Relaxed surfaces of BaMnO3 (P-6m2)

Miller indices refer to the conventional cell with roughly a = 5.7 Å, c = 13.9 Å. A slab's termination, or an adsorbate's site, needn't be the most stable one. Unless it was free, the lattice is the bulk crystal's, which may come from another functional.

A (10-13) slab (24 Ba, 24 Mn and 72 O atoms), relaxed in r2SCAN with the first 45 atoms held:
120
Lattice="5.6622 0 0 2.8311 20.2761 0 0 0 29.3789" pbc="T T F"
Ba 5.662 4.005 12.394
Ba 5.662 17.573 12.448
O 2.831 17.343 12.483
O 2.831 3.957 12.622
Mn 2.831 15.428 12.561
Mn 2.831 2.08 12.74
O 2.831 0.182 12.866
Ba 5.662 0.058 12.983
Ba 2.831 6.822 12.989
O 5.662 6.834 13.006
O 2.831 13.554 12.965
Ba 5.662 13.57 12.977
Mn 2.831 11.659 13.338
O 2.831 9.762 13.395
Ba 5.662 9.603 13.546
O 4.081 15.773 13.973
O 7.243 15.773 13.973
O 1.581 2.387 14.112
O 4.081 2.387 14.112
Mn 2.831 17.126 14.351
Mn 2.831 3.778 14.53
O 4.244 11.778 14.649
O 7.08 11.778 14.649
O 1.413 5.058 14.69
O 4.249 5.058 14.69
O 4.098 18.493 14.73
O 7.226 18.493 14.73
Mn 5.662 6.361 14.878
O 1.226 7.745 15.308
O 4.436 7.745 15.308
Ba 2.831 0.447 15.769
Ba 2.831 14.016 15.822
Mn 5.662 11.87 15.936
O 5.662 13.786 15.858
O 5.662 0.4 15.997
Mn 2.831 18.799 16.115
O 2.831 16.901 16.24
O 5.662 9.996 16.34
O 2.831 3.276 16.381
Ba 5.662 3.265 16.364
Ba 2.831 10.012 16.352
Ba 5.662 16.776 16.358
Mn 5.662 8.102 16.713
O 5.662 6.204 16.77
Ba 2.831 6.045 16.92
O 5.643 12.116 7.571
O 4.008 5.488 8.197
Mn 5.621 13.644 8.214
O 4.025 18.892 8.16
O 4.355 14.903 8.605
O 6.854 14.936 8.593
O 2.718 0.611 9.091
Ba 2.809 7.662 9.076
Ba 5.647 0.96 9.167
O 5.593 7.526 9.214
Mn 5.35 5.548 9.293
Mn 5.3 18.978 9.291
O 5.693 3.788 9.373
Ba 2.733 17.003 9.468
O 2.829 10.321 9.689
Ba 5.643 10.443 9.731
O 5.578 17.148 9.68
Ba 2.735 3.795 9.776
O 5.628 13.272 9.994
Mn 5.602 15.288 9.968
Ba 2.796 13.103 10.147
O 6.91 19.374 10.517
O 1.245 5.943 10.607
O 4.331 19.393 10.742
O 4.382 5.914 10.775
Mn 2.862 0.426 10.964
Mn 5.697 7.313 11.086
O 4.103 1.793 11.321
O 1.403 8.596 11.291
O 4.24 8.602 11.305
O 4.209 15.311 11.266
O 7.044 15.319 11.278
O 1.56 1.793 11.36
Mn 2.837 9.92 11.47
O 1.595 11.321 11.92
O 4.06 11.319 11.913
O 4.417 12.205 17.34
O 6.901 12.205 17.344
O 4.086 19.079 17.505
O 7.242 19.082 17.506
Mn 5.659 13.55 17.738
Mn 5.679 0.213 17.951
O 1.387 8.254 18.044
O 4.231 8.264 18.032
O 1.436 1.495 18.083
O 4.246 1.522 18.108
O 4.393 14.929 18.156
O 6.923 14.928 18.159
Mn 2.871 2.796 18.265
O 1.526 4.153 18.558
O 4.06 4.182 18.735
Ba 5.64 10.439 19.139
Ba 2.827 17.145 19.096
Mn 2.797 8.289 19.34
O 2.808 10.313 19.347
O 5.657 17.164 19.445
Mn 5.656 15.169 19.548
O 2.798 6.433 19.63
O 5.655 13.295 19.627
Ba 5.66 19.931 19.67
O 2.841 20.099 19.715
Ba 5.609 6.599 19.866
Mn 2.523 4.589 19.972
Ba 2.821 13.393 20.108
O 2.755 2.69 20.17
Ba 5.65 2.525 20.285
O 4.049 8.639 20.717
O 1.543 8.657 20.709
O 4.382 15.543 20.884
O 6.929 15.542 20.885
O 1.277 4.722 21.15
Mn 2.803 9.91 21.111
Mn 5.657 16.814 21.244
O 2.811 11.412 21.825
O 5.661 18.338 21.878
